Relaxed crystal structures

InTaO4 (C2/m), relaxed in HSE06:
{"group": "C2/m", "cell": {"a": 13.247, "b": 3.881, "c": 6.939, "beta": 107.43}, "sites": [["In", "4i", 0.1922, 0, 0.2941], ["Ta", "4i", 0.0994, 0, 0.7131], ["O", "4i", 0.051, 0, 0.373], ["O", "4i", 0.1308, 0, -0.0146], ["O", "4i", 0.2464, 0, 0.6482], ["O", "4i", 0.3738, 0, 0.3063]]}

InNbO4 (C2/m), relaxed in HSE06:
{"group": "C2/m", "cell": {"a": 13.234, "b": 3.873, "c": 6.95, "beta": 107.35}, "sites": [["In", "4i", 0.1935, 0, 0.2973], ["Nb", "4i", 0.0984, 0, 0.7174], ["O", "4i", 0.0499, 0, 0.3692], ["O", "4i", 0.1307, 0, -0.014], ["O", "4i", 0.2464, 0, 0.6478], ["O", "4i", 0.3734, 0, 0.3046]]}

ScNbO4 (C2/m), relaxed in HSE06:
{"group": "C2/m", "cell": {"a": 12.85, "b": 3.89, "c": 6.832, "beta": 107.06}, "sites": [["Sc", "4i", 0.1984, 0, 0.3018], ["Nb", "4i", 0.1012, 0, 0.7192], ["O", "4i", 0.0514, 0, 0.3656], ["O", "4i", 0.1353, 0, -0.0071], ["O", "4i", 0.2493, 0, 0.6444], ["O", "4i", 0.3696, 0, 0.3007]]}
